Relaxed structures from a DFT study of B on C's site at the Si core of the basal 90° Shockley partial in SiC (P63mc)

They can include metastable forms and reference structures, such as a clean host or a free molecule. Learned potentials proposed many of the starting structures, and made any amorphous part.

The defect in the dipole's cell (BC447Si448, net moment 1 μB), relaxed in r2SCAN:
896
Lattice="19.5304 -20.1947 -1.4829 17.7455 20.1947 1.5496 0 0 12.3107" pbc="T T T"
C 7.01 -2.979 -0.083
Si 5.331 -2.254 -0.098
C 19.095 -17.97 -0.01
Si 20.896 -17.347 -0.019
C 20.982 -15.453 0
C 15.685 -15.416 0.011
Si 17.461 -14.798 0.009
Si 22.775 -14.83 0.002
C 17.5 -12.905 0.023
C 22.814 -12.925 0.024
Si 15.739 -12.27 0.026
Si 21.042 -12.289 0.024
Si 26.389 -12.32 0.044
C 10.43 -10.412 0.029
C 15.737 -10.392 0.038
C 21.052 -10.394 0.038
C 26.398 -10.404 0.047
Si 13.964 -9.773 0.039
Si 19.273 -9.76 0.041
Si 24.617 -9.756 0.044
C 8.648 -7.949 0.006
Si 10.42 -7.354 0.039
C 31.799 -5.314 0.046
Si 6.933 -4.852 -0.031
Si 28.162 -4.609 0.03
C 33.702 -2.799 0.024
C 28.128 -2.67 -0.003
Si 31.916 -2.143 0.032
C 13.942 -7.896 0.052
C 19.25 -7.864 0.054
C 24.61 -7.842 0.052
C 29.97 -7.833 0.053
Si 15.697 -7.255 0.058
Si 21.022 -7.233 0.055
Si 26.393 -7.194 0.053
C 10.412 -5.505 0.061
C 15.646 -5.372 0.077
C 20.968 -5.342 0.067
C 26.37 -5.282 0.056
Si 12.139 -4.816 0.081
Si 17.394 -4.726 0.076
Si 22.737 -4.699 0.066
C 12.084 -2.932 0.126
C 17.282 -2.833 0.092
C 22.621 -2.805 0.075
Si 15.485 -2.218 0.11
Si 20.795 -2.189 0.081
Si 26.214 -2.11 0.061
C 15.262 -0.333 0.135
C 20.577 -0.305 0.088
C 25.822 -0.245 0.133
Si 18.774 0.322 0.096
Si 24.037 0.362 0.106
Si 10.32 -2.407 0.154
Si 13.433 0.278 0.187
C 9.898 -0.574 0.451
C 8.31 -0.559 1.102
Si 7.89 -2.391 1.442
C 2.928 -0.319 1.427
Si 4.757 0.291 1.374
C 4.937 2.181 1.437
Si 6.778 2.765 1.441
Si 18.238 -17.332 1.531
C 23.656 -15.474 1.536
C 18.326 -15.44 1.545
Si 20.11 -14.813 1.543
Si 7.766 -7.349 1.538
C 7.779 -5.493 1.522
C 4.434 -2.876 1.453
Si 2.709 -2.215 1.461
C 34.855 -0.288 1.535
B 29.018 -0.137 1.535
Si 36.668 0.334 1.529
Si 31.266 0.46 1.548
C 6.821 4.673 1.495
Si 10.429 10.432 1.543
C 15.798 12.31 1.537
C 21.099 12.283 1.536
Si 17.582 12.932 1.533
Si 22.871 12.887 1.536
Si 12.236 12.974 1.537
C 17.64 14.826 1.517
C 22.907 14.764 1.514
Si 14.083 15.492 1.52
Si 19.431 15.452 1.509
C 19.548 17.349 1.481
Si 17.802 17.996 1.49
Si 14.837 -14.765 1.556
C 25.488 -12.95 1.576
C 14.861 -12.885 1.564
C 20.151 -12.914 1.56
Si 13.094 -12.264 1.566
Si 18.384 -12.281 1.564
Si 23.712 -12.3 1.567
C 13.09 -10.399 1.574
C 18.389 -10.393 1.577
C 23.724 -10.396 1.58
Si 11.314 -9.801 1.57
Si 16.615 -9.761 1.58
Si 21.941 -9.759 1.58
Si 27.29 -9.756 1.59
C 11.303 -7.941 1.578
C 16.589 -7.872 1.594
C 21.925 -7.855 1.592
C 27.291 -7.831 1.592
Si 13.055 -7.294 1.593
Si 18.353 -7.242 1.596
Si 23.704 -7.218 1.593
Si 29.074 -7.181 1.591
C 13.02 -5.421 1.616
C 18.296 -5.354 1.611
C 23.661 -5.32 1.603
C 29.075 -5.251 1.585
Si 9.541 -4.916 1.601
Si 14.754 -4.75 1.621
Si 20.056 -4.715 1.61
Si 25.442 -4.665 1.601
Si 30.896 -4.651 1.579
C 14.654 -2.857 1.648
C 19.939 -2.822 1.622
C 25.349 -2.765 1.611
C 30.932 -2.734 1.567
Si 18.13 -2.201 1.631
Si 23.486 -2.166 1.616
Si 34.649 -2.183 1.553
Si 29.058 -2.103 1.569
C 17.928 -0.316 1.642
C 23.206 -0.288 1.63
Si 21.418 0.334 1.627
Si 26.684 0.463 1.622
C 10.513 2.084 1.646
C 15.944 2.201 1.635
C 21.258 2.227 1.611
C 26.487 2.328 1.593
C 31.553 2.316 1.554
Si 12.308 2.767 1.64
Si 17.708 2.836 1.619
Si 22.996 2.875 1.604
Si 33.344 2.894 1.552
Si 28.201 3.001 1.564
C 12.24 4.67 1.598
C 17.62 4.725 1.596
C 22.928 4.759 1.588
C 28.19 4.857 1.568
Si 8.628 5.283 1.56
Si 14.024 5.329 1.595
Si 19.385 5.363 1.59
Si 24.671 5.43 1.583
Si 29.954 5.456 1.566
C 8.637 7.214 1.553
C 13.994 7.237 1.573
C 19.343 7.256 1.573
C 24.647 7.3 1.574
C 29.957 7.325 1.575
Si 12.206 7.861 1.567
Si 17.561 7.878 1.571
Si 22.872 7.893 1.571
Si 28.183 7.926 1.574
C 12.207 9.774 1.551
C 17.551 9.77 1.555
C 22.858 9.766 1.559
Si 15.776 10.407 1.552
Si 21.09 10.396 1.553
Si 26.398 10.383 1.566
C 9.557 -3.086 1.665
Si 12.87 -2.259 1.673
Si 16.113 0.309 1.664
C 12.581 -0.377 1.755
Si 10.708 0.185 1.888
Si 7.492 0.206 2.75
C 5.618 -0.361 2.883
Si 6.933 -4.852 3.046
C 7.01 -2.979 2.994
Si 5.331 -2.254 2.979
C 32.176 -0.25 3.046
Si 2.068 0.32 2.974
C 7.686 2.103 2.969
C 2.238 2.211 2.995
Si 4.054 2.824 2.984
Si 5.93 5.328 3.035
Si 22.068 15.422 3.045
C 16.88 17.367 3.032
C 19.1 -17.969 3.064
Si 20.899 -17.346 3.057
C 20.983 -15.452 3.077
C 15.694 -15.418 3.091
Si 17.466 -14.797 3.088
Si 22.776 -14.83 3.079
C 17.502 -12.905 3.101
C 22.815 -12.925 3.102
Si 15.74 -12.27 3.105
Si 21.042 -12.288 3.102
Si 26.389 -12.32 3.122
C 10.43 -10.409 3.106
C 15.738 -10.391 3.116
C 21.052 -10.393 3.116
C 26.398 -10.404 3.126
Si 13.965 -9.773 3.116
Si 19.273 -9.759 3.119
Si 24.617 -9.756 3.122
C 8.648 -7.948 3.083
C 13.942 -7.895 3.13
C 19.25 -7.863 3.133
C 24.611 -7.842 3.131
C 29.971 -7.834 3.13
Si 10.42 -7.353 3.116
Si 15.697 -7.255 3.136
Si 21.022 -7.233 3.133
Si 26.393 -7.193 3.133
C 10.412 -5.505 3.139
C 20.969 -5.341 3.146
C 26.373 -5.279 3.14
C 31.802 -5.317 3.112
Si 22.739 -4.698 3.146
Si 28.166 -4.61 3.14
C 33.71 -2.803 3.094
Si 31.93 -2.145 3.086
C 25.865 -0.238 3.145
Si 24.065 0.362 3.145
Si 34.004 0.356 3.061
C 34.192 2.244 3.083
C 23.888 2.254 3.135
Si 9.547 2.69 3.137
Si 20.367 2.849 3.149
Si 25.596 2.955 3.128
Si 30.769 2.971 3.118
C 9.53 4.623 3.116
C 14.94 4.708 3.138
C 20.283 4.736 3.131
C 25.56 4.821 3.112
C 30.817 4.837 3.112
Si 11.323 5.293 3.128
Si 16.714 5.352 3.131
Si 22.038 5.379 3.125
Si 27.31 5.468 3.108
C 11.312 7.216 3.107
C 16.674 7.25 3.113
C 22 7.266 3.112
C 27.3 7.329 3.11
Si 9.531 7.86 3.093
Si 14.887 7.871 3.109
Si 20.223 7.882 3.109
Si 25.524 7.914 3.11
C 9.537 9.781 3.082
C 14.883 9.771 3.093
C 20.209 9.766 3.095
C 25.513 9.774 3.105
Si 13.105 10.414 3.088
Si 18.439 10.403 3.091
Si 23.739 10.386 3.096
C 13.124 12.326 3.075
C 18.457 12.299 3.074
C 23.739 12.259 3.08
Si 14.916 12.946 3.072
Si 20.233 12.918 3.071
C 14.967 14.845 3.058
C 20.287 14.807 3.051
Si 16.77 15.467 3.052
C 15.646 -5.372 3.155
Si 12.139 -4.816 3.159
Si 17.394 -4.726 3.154
C 12.084 -2.932 3.203
C 17.281 -2.834 3.171
C 22.626 -2.803 3.158
C 28.137 -2.672 3.154
Si 10.32 -2.407 3.232
Si 15.485 -2.218 3.188
Si 20.799 -2.189 3.161
Si 26.225 -2.107 3.154
C 15.261 -0.333 3.214
C 20.588 -0.305 3.172
Si 18.78 0.322 3.178
C 13.25 2.17 3.191
C 18.614 2.214 3.16
C 29.013 2.445 3.151
Si 15.025 2.817 3.171
Si 13.432 0.278 3.266
Si 28.783 0.618 3.358
C 9.898 -0.574 3.529
C 8.309 -0.559 4.179
C 4.433 -2.876 4.53
Si 7.889 -2.391 4.52
Si 2.709 -2.214 4.538
C 2.926 -0.319 4.503
Si 4.756 0.291 4.451
C 4.937 2.182 4.514
Si 6.778 2.765 4.518
C 17.999 19.891 4.544
Si 18.252 -17.33 4.611
C 23.657 -15.474 4.614
C 18.332 -15.439 4.623
Si 14.838 -14.769 4.632
Si 20.113 -14.811 4.621
C 14.86 -12.887 4.642
C 20.153 -12.913 4.638
Si 13.095 -12.261 4.644
Si 18.386 -12.28 4.642
Si 23.713 -12.299 4.646
Si 11.314 -9.8 4.648
Si 7.766 -7.348 4.616
C 7.778 -5.493 4.6
C 31.004 -2.774 4.645
Si 34.659 -2.185 4.626
C 34.868 -0.289 4.599
Si 36.677 0.334 4.6
Si 31.464 0.383 4.638
Si 26.689 0.565 4.645
C 31.599 2.28 4.64
Si 33.368 2.889 4.633
C 6.821 4.673 4.573
Si 8.628 5.283 4.637
C 8.637 7.214 4.631
C 24.649 7.298 4.649
Si 12.206 7.861 4.644
Si 17.561 7.878 4.648
Si 22.874 7.892 4.648
C 12.207 9.774 4.628
C 17.551 9.77 4.632
C 22.858 9.765 4.637
Si 10.43 10.431 4.62
Si 15.777 10.407 4.628
Si 21.09 10.396 4.631
Si 26.398 10.384 4.643
C 15.798 12.31 4.612
C 21.099 12.283 4.613
Si 17.582 12.932 4.609
Si 22.87 12.888 4.613
Si 12.237 12.972 4.609
C 17.64 14.825 4.592
C 22.907 14.764 4.592
Si 14.086 15.489 4.594
Si 19.431 15.452 4.585
C 19.548 17.349 4.556
Si 17.803 17.995 4.564
C 25.488 -12.95 4.654
C 13.09 -10.397 4.653
C 18.39 -10.392 4.655
C 23.725 -10.394 4.658
Si 16.615 -9.761 4.658
Si 21.943 -9.757 4.658
Si 27.291 -9.755 4.668
C 11.303 -7.94 4.656
C 16.589 -7.872 4.672
C 21.928 -7.853 4.67
C 27.295 -7.829 4.67
Si 13.055 -7.293 4.67
Si 18.353 -7.241 4.674
Si 23.707 -7.215 4.671
Si 29.081 -7.186 4.671
C 13.02 -5.421 4.694
C 18.297 -5.354 4.689
C 23.666 -5.315 4.682
C 29.096 -5.26 4.669
Si 9.541 -4.916 4.679
Si 14.753 -4.75 4.699
Si 20.056 -4.715 4.688
Si 25.446 -4.653 4.682
Si 30.925 -4.672 4.657
C 9.557 -3.086 4.742
C 14.653 -2.858 4.726
C 19.939 -2.822 4.7
C 25.358 -2.75 4.698
Si 18.131 -2.202 4.709
Si 23.501 -2.161 4.696
Si 29.218 -2.078 4.651
C 17.929 -0.317 4.72
C 23.268 -0.279 4.704
C 29.725 -0.226 4.677
Si 16.114 0.309 4.742
Si 21.448 0.337 4.703
C 10.513 2.084 4.723
C 15.945 2.201 4.713
C 21.266 2.227 4.686
C 26.433 2.413 4.679
Si 12.308 2.767 4.718
Si 17.709 2.836 4.696
Si 23.006 2.872 4.677
Si 28.16 3.064 4.667
C 12.24 4.67 4.676
C 17.62 4.725 4.673
C 22.932 4.757 4.663
C 28.18 4.901 4.661
Si 14.024 5.329 4.672
Si 19.385 5.363 4.666
Si 24.675 5.425 4.657
Si 29.952 5.469 4.65
C 13.994 7.237 4.651
C 19.343 7.256 4.65
C 29.958 7.334 4.655
Si 28.181 7.929 4.652
Si 12.869 -2.259 4.751
C 12.581 -0.377 4.832
Si 10.707 0.185 4.966
Si 7.49 0.206 5.828
C 5.616 -0.361 5.961
C 7.685 2.103 6.047
C 19.107 -17.969 6.147
Si 20.903 -17.346 6.137
Si 6.933 -4.852 6.124
C 7.009 -2.979 6.072
Si 5.33 -2.254 6.057
Si 2.068 0.32 6.052
C 2.239 2.212 6.073
Si 4.055 2.824 6.062
Si 5.931 5.329 6.113
Si 14.917 12.944 6.148
Si 20.233 12.918 6.148
C 14.971 14.841 6.132
C 20.286 14.807 6.128
Si 22.067 15.422 6.122
Si 16.773 15.465 6.128
C 16.887 17.364 6.107
C 20.985 -15.452 6.156
C 15.695 -15.419 6.166
Si 17.467 -14.798 6.165
Si 22.777 -14.829 6.158
C 17.502 -12.905 6.178
C 22.815 -12.924 6.18
Si 15.739 -12.271 6.182
Si 21.043 -12.287 6.18
Si 26.389 -12.32 6.2
C 10.43 -10.406 6.185
C 15.738 -10.392 6.194
C 21.053 -10.392 6.194
C 26.399 -10.403 6.204
Si 13.965 -9.772 6.194
Si 19.274 -9.759 6.197
Si 24.62 -9.752 6.2
C 8.647 -7.948 6.161
C 13.942 -7.895 6.208
C 19.251 -7.863 6.21
C 24.616 -7.835 6.208
C 29.975 -7.837 6.21
Si 10.42 -7.354 6.194
Si 15.697 -7.255 6.214
Si 21.024 -7.231 6.211
Si 26.401 -7.184 6.21
C 10.412 -5.505 6.216
C 15.646 -5.372 6.233
C 20.97 -5.34 6.223
C 26.388 -5.261 6.215
C 31.815 -5.326 6.197
Si 12.139 -4.816 6.236
Si 17.394 -4.726 6.232
Si 22.74 -4.694 6.222
Si 28.188 -4.589 6.203
C 17.28 -2.834 6.248
C 22.628 -2.799 6.232
C 33.743 -2.819 6.175
C 28.19 -2.614 6.195
Si 20.802 -2.189 6.236
Si 31.981 -2.156 6.176
Si 26.26 -2.074 6.226
C 20.6 -0.305 6.241
C 32.297 -0.269 6.157
Si 34.066 0.348 6.159
Si 24.113 0.375 6.242
Si 28.943 0.549 6.154
C 18.616 2.214 6.235
C 34.217 2.242 6.166
C 23.881 2.259 6.222
C 29.013 2.406 6.182
Si 9.546 2.69 6.215
Si 15.025 2.817 6.248
Si 20.369 2.849 6.224
Si 25.579 2.972 6.218
Si 30.78 2.953 6.177
C 9.53 4.623 6.194
C 14.94 4.708 6.216
C 20.284 4.735 6.207
C 25.552 4.837 6.203
C 30.817 4.826 6.183
Si 11.323 5.293 6.206
Si 16.715 5.352 6.209
Si 22.039 5.379 6.201
Si 27.299 5.488 6.193
C 11.312 7.216 6.185
C 16.675 7.25 6.19
C 22 7.266 6.188
C 27.295 7.343 6.193
Si 9.532 7.86 6.17
Si 14.887 7.871 6.187
Si 20.223 7.882 6.186
Si 25.519 7.919 6.189
C 9.537 9.782 6.16
C 14.883 9.771 6.17
C 20.209 9.766 6.172
C 25.51 9.778 6.182
Si 13.105 10.413 6.164
Si 18.439 10.403 6.168
Si 23.737 10.388 6.174
C 13.125 12.326 6.15
C 18.456 12.299 6.151
C 23.738 12.261 6.157
C 12.084 -2.932 6.281
Si 10.32 -2.407 6.309
Si 15.484 -2.218 6.265
C 15.261 -0.333 6.291
C 25.964 -0.203 6.26
Si 13.432 0.278 6.343
Si 18.785 0.322 6.251
C 13.25 2.17 6.269
C 9.897 -0.574 6.606
C 8.309 -0.559 7.257
Si 4.755 0.291 7.53
C 4.433 -2.875 7.609
Si 7.889 -2.391 7.598
Si 2.708 -2.214 7.617
C 2.923 -0.318 7.584
C 29.721 -0.208 7.639
C 4.936 2.182 7.593
Si 6.777 2.765 7.596
C 19.55 17.349 7.634
Si 17.805 17.995 7.642
C 18 19.892 7.622
Si 18.248 -17.331 7.689
C 23.657 -15.474 7.693
C 18.331 -15.44 7.701
Si 14.836 -14.77 7.706
Si 20.112 -14.812 7.699
C 14.859 -12.888 7.718
C 20.152 -12.913 7.716
C 25.488 -12.95 7.732
Si 13.094 -12.263 7.719
Si 18.385 -12.281 7.719
Si 23.713 -12.298 7.723
C 13.09 -10.398 7.73
C 18.389 -10.392 7.733
C 23.725 -10.393 7.735
Si 11.314 -9.8 7.727
Si 16.615 -9.761 7.735
Si 21.943 -9.756 7.736
Si 27.292 -9.754 7.745
C 11.303 -7.94 7.734
C 16.589 -7.872 7.75
C 21.929 -7.852 7.747
C 27.297 -7.826 7.747
Si 7.766 -7.348 7.694
Si 13.054 -7.294 7.748
Si 23.709 -7.211 7.748
Si 29.082 -7.181 7.746
C 7.778 -5.493 7.677
C 29.097 -5.247 7.741
Si 30.93 -4.669 7.735
C 31.014 -2.77 7.72
Si 34.672 -2.188 7.711
Si 29.231 -2.059 7.711
C 34.897 -0.293 7.701
Si 36.69 0.333 7.69
Si 31.474 0.383 7.683
C 31.601 2.278 7.706
Si 33.372 2.888 7.706
Si 28.166 3.039 7.721
C 6.82 4.673 7.651
C 22.927 4.759 7.743
C 28.182 4.885 7.721
Si 8.628 5.283 7.715
Si 14.025 5.329 7.75
Si 19.386 5.363 7.744
Si 24.666 5.437 7.737
Si 29.951 5.463 7.721
C 8.637 7.214 7.709
C 13.995 7.237 7.729
C 19.344 7.256 7.728
C 24.644 7.307 7.729
C 29.956 7.331 7.729
Si 12.206 7.86 7.722
Si 17.562 7.878 7.726
Si 22.87 7.896 7.726
Si 28.181 7.934 7.73
C 12.209 9.773 7.706
C 17.552 9.77 7.71
C 22.856 9.768 7.714
Si 10.431 10.43 7.699
Si 15.777 10.406 7.706
Si 21.088 10.397 7.709
Si 26.397 10.384 7.721
C 15.798 12.309 7.69
C 21.098 12.284 7.691
Si 17.582 12.931 7.687
Si 22.87 12.888 7.691
Si 12.242 12.967 7.69
C 17.641 14.824 7.669
C 22.906 14.765 7.67
Si 14.1 15.48 7.673
Si 19.431 15.451 7.663
Si 18.353 -7.241 7.751
C 13.019 -5.421 7.771
C 18.296 -5.354 7.766
C 23.67 -5.31 7.757
Si 9.541 -4.916 7.757
Si 14.753 -4.75 7.776
Si 20.056 -4.714 7.764
Si 25.451 -4.644 7.755
C 9.557 -3.086 7.82
C 14.653 -2.858 7.803
C 19.939 -2.821 7.774
C 25.367 -2.738 7.762
Si 12.869 -2.259 7.829
Si 18.131 -2.202 7.785
Si 23.504 -2.157 7.767
C 17.932 -0.316 7.793
C 23.265 -0.277 7.777
Si 16.115 0.309 7.817
Si 21.447 0.338 7.776
C 10.513 2.084 7.801
C 15.946 2.201 7.79
C 21.26 2.228 7.765
C 26.437 2.397 7.76
Si 12.308 2.768 7.795
Si 17.71 2.836 7.773
Si 22.996 2.874 7.759
C 12.24 4.67 7.753
C 17.621 4.725 7.75
C 12.581 -0.377 7.91
Si 26.691 0.549 7.898
Si 10.707 0.185 8.044
Si 7.491 0.206 8.905
C 5.617 -0.361 9.039
C 7.009 -2.979 9.15
Si 5.33 -2.254 9.135
Si 2.068 0.32 9.137
Si 28.849 0.551 9.063
C 7.685 2.103 9.125
Si 4.054 2.824 9.142
C 19.097 -17.97 9.228
Si 20.898 -17.347 9.216
C 20.982 -15.453 9.234
C 15.69 -15.42 9.242
Si 17.463 -14.799 9.241
Si 22.776 -14.83 9.235
C 8.648 -7.949 9.239
Si 6.933 -4.852 9.202
C 32.266 -0.267 9.232
Si 34.048 0.349 9.238
C 2.239 2.212 9.155
C 34.211 2.241 9.243
C 29.013 2.407 9.237
Si 30.772 2.951 9.242
Si 5.931 5.329 9.191
Si 9.532 7.86 9.248
C 9.537 9.781 9.238
C 14.884 9.77 9.248
Si 13.106 10.412 9.243
Si 18.438 10.403 9.246
C 13.127 12.323 9.231
C 18.456 12.299 9.23
C 23.738 12.261 9.235
Si 14.919 12.941 9.228
Si 20.232 12.918 9.227
C 14.975 14.837 9.215
C 20.286 14.808 9.207
Si 22.067 15.422 9.2
Si 16.777 15.463 9.208
C 16.896 17.36 9.189
C 17.5 -12.906 9.255
C 22.814 -12.925 9.257
Si 15.739 -12.271 9.259
Si 21.042 -12.288 9.257
Si 26.389 -12.32 9.277
C 10.429 -10.41 9.263
C 15.737 -10.392 9.271
C 21.052 -10.393 9.271
C 26.399 -10.403 9.28
Si 13.964 -9.774 9.272
Si 19.273 -9.759 9.274
Si 24.619 -9.753 9.277
C 13.942 -7.896 9.285
C 19.251 -7.863 9.287
C 24.615 -7.836 9.285
C 29.974 -7.836 9.285
Si 10.42 -7.353 9.272
Si 15.697 -7.255 9.291
Si 21.023 -7.231 9.288
Si 26.399 -7.184 9.286
C 10.412 -5.505 9.294
C 15.646 -5.372 9.31
C 20.97 -5.34 9.299
C 26.384 -5.262 9.29
C 31.813 -5.323 9.276
Si 12.139 -4.816 9.314
Si 17.394 -4.726 9.309
Si 22.739 -4.694 9.297
Si 28.181 -4.585 9.274
C 17.281 -2.834 9.324
C 22.626 -2.799 9.304
C 33.737 -2.816 9.254
C 28.174 -2.608 9.254
Si 15.485 -2.218 9.342
Si 20.8 -2.188 9.311
Si 31.971 -2.155 9.256
Si 26.23 -2.077 9.311
C 20.594 -0.304 9.315
Si 18.783 0.322 9.326
Si 24.06 0.368 9.34
C 13.25 2.17 9.346
C 18.615 2.214 9.314
C 23.87 2.259 9.301
Si 9.547 2.69 9.293
Si 15.026 2.817 9.325
Si 20.367 2.849 9.304
Si 25.566 2.981 9.289
C 9.53 4.623 9.272
C 14.94 4.708 9.293
C 20.283 4.735 9.286
C 25.547 4.842 9.275
C 30.816 4.825 9.254
Si 11.323 5.293 9.284
Si 16.715 5.351 9.286
Si 22.038 5.38 9.281
Si 27.299 5.484 9.259
C 11.313 7.216 9.263
C 16.675 7.25 9.268
C 22 7.266 9.268
C 27.295 7.341 9.265
Si 14.888 7.87 9.265
Si 20.223 7.882 9.265
Si 25.519 7.918 9.267
C 20.208 9.767 9.25
C 25.51 9.777 9.261
Si 23.737 10.388 9.252
C 12.084 -2.932 9.359
Si 10.32 -2.407 9.387
C 15.261 -0.333 9.367
C 25.849 -0.22 9.389
Si 13.432 0.279 9.42
C 9.898 -0.574 9.684
C 8.309 -0.559 10.334
C 29.625 -0.208 10.624
Si 4.757 0.291 10.608
C 4.434 -2.876 10.687
Si 7.889 -2.391 10.675
Si 2.709 -2.215 10.696
C 2.928 -0.319 10.663
Si 31.398 0.387 10.735
C 4.937 2.181 10.671
Si 6.778 2.765 10.674
C 6.821 4.673 10.728
C 22.906 14.764 10.748
Si 19.431 15.452 10.742
C 19.549 17.349 10.716
Si 17.804 17.995 10.725
C 17.999 19.892 10.714
Si 18.234 -17.333 10.768
C 23.656 -15.474 10.77
C 18.324 -15.441 10.779
Si 14.834 -14.768 10.782
Si 20.108 -14.814 10.776
C 25.488 -12.95 10.809
C 14.859 -12.887 10.796
C 20.151 -12.914 10.793
Si 13.094 -12.265 10.797
Si 18.384 -12.281 10.796
Si 23.712 -12.299 10.8
C 13.089 -10.4 10.808
C 18.389 -10.393 10.81
C 23.724 -10.395 10.812
Si 11.314 -9.802 10.804
Si 16.615 -9.761 10.813
Si 21.942 -9.758 10.813
Si 27.291 -9.755 10.822
C 11.303 -7.941 10.811
C 16.589 -7.872 10.827
C 21.926 -7.855 10.824
C 27.294 -7.829 10.824
Si 7.766 -7.349 10.772
Si 13.054 -7.294 10.826
Si 18.353 -7.241 10.829
Si 23.705 -7.216 10.825
Si 29.079 -7.184 10.82
C 7.778 -5.493 10.755
C 13.02 -5.421 10.849
C 18.296 -5.354 10.844
C 23.662 -5.318 10.833
C 29.091 -5.256 10.811
Si 9.541 -4.916 10.834
Si 20.056 -4.714 10.841
Si 25.441 -4.659 10.831
Si 30.917 -4.667 10.811
C 25.342 -2.76 10.836
C 30.987 -2.765 10.795
Si 23.486 -2.162 10.846
Si 34.653 -2.184 10.795
Si 29.194 -2.068 10.778
C 34.854 -0.288 10.793
Si 36.669 0.334 10.776
C 21.258 2.228 10.847
C 31.587 2.279 10.775
C 26.42 2.413 10.822
Si 22.997 2.875 10.841
Si 33.358 2.886 10.779
Si 28.158 3.05 10.769
C 12.24 4.67 10.831
C 17.62 4.725 10.828
C 22.929 4.759 10.824
C 28.178 4.892 10.786
Si 8.628 5.283 10.793
Si 14.025 5.329 10.827
Si 19.385 5.363 10.822
Si 24.672 5.428 10.82
Si 29.949 5.464 10.792
C 8.637 7.214 10.786
C 13.995 7.237 10.806
C 19.343 7.256 10.806
C 24.648 7.3 10.81
C 29.957 7.331 10.805
Si 12.206 7.86 10.8
Si 17.562 7.878 10.804
Si 22.872 7.893 10.805
Si 28.181 7.927 10.807
C 12.208 9.773 10.784
C 17.551 9.77 10.788
C 22.858 9.766 10.792
Si 10.431 10.43 10.776
Si 15.777 10.406 10.785
Si 21.089 10.396 10.787
Si 26.398 10.383 10.799
C 15.798 12.309 10.771
C 21.099 12.283 10.769
Si 17.582 12.931 10.767
Si 22.87 12.888 10.769
Si 12.241 12.969 10.769
C 17.64 14.825 10.751
Si 14.098 15.482 10.752
Si 14.753 -4.75 10.854
C 9.557 -3.086 10.898
C 14.654 -2.857 10.881
C 19.939 -2.821 10.851
Si 12.869 -2.259 10.906
Si 18.13 -2.201 10.862
C 17.928 -0.316 10.87
C 23.221 -0.282 10.869
Si 16.113 0.309 10.895
Si 21.424 0.336 10.861
C 10.513 2.084 10.879
C 15.945 2.201 10.867
Si 12.308 2.768 10.873
Si 17.708 2.836 10.851
C 12.581 -0.377 10.987
Si 26.6 0.56 10.957
Si 10.708 0.185 11.121
Si 7.492 0.206 11.983
Si 28.738 0.605 12.018
C 5.619 -0.361 12.117
Si 2.068 0.32 12.211
C 7.686 2.103 12.202
C 2.238 2.211 12.231
Si 4.054 2.824 12.219
C 32.132 -0.246 12.334
Si 33.983 0.357 12.328
C 34.186 2.244 12.324
C 29.005 2.431 12.281
Si 30.76 2.964 12.304
C 9.53 4.623 12.349
C 30.813 4.832 12.328
Si 5.93 5.329 12.269
Si 27.31 5.465 12.344
C 11.312 7.216 12.34
C 16.674 7.25 12.346
C 21.999 7.266 12.346
C 27.299 7.327 12.347
Si 9.532 7.86 12.326
Si 14.887 7.871 12.343
Si 20.223 7.882 12.343
Si 25.524 7.913 12.346
C 9.537 9.782 12.315
C 14.883 9.771 12.326
C 20.208 9.766 12.328
C 25.513 9.774 12.339
Si 13.105 10.414 12.322
Si 18.439 10.403 12.324
Si 23.739 10.386 12.329
C 13.124 12.327 12.311
C 18.456 12.299 12.308
C 23.739 12.259 12.313
Si 14.917 12.945 12.308
Si 20.233 12.918 12.305
C 14.969 14.843 12.297
C 20.286 14.807 12.285
Si 22.068 15.422 12.278
Si 16.772 15.466 12.287
C 16.883 17.366 12.27
C 13.25 2.17 12.424
C 18.612 2.214 12.392
C 23.881 2.256 12.384
Si 9.547 2.69 12.37
Si 15.025 2.817 12.403
Si 20.364 2.85 12.382
Si 25.589 2.959 12.373
C 14.94 4.708 12.371
C 20.281 4.736 12.364
C 25.557 4.824 12.364
Si 11.323 5.293 12.361
Si 16.714 5.352 12.364
Si 22.036 5.38 12.359
C 17.999 19.891 13.786
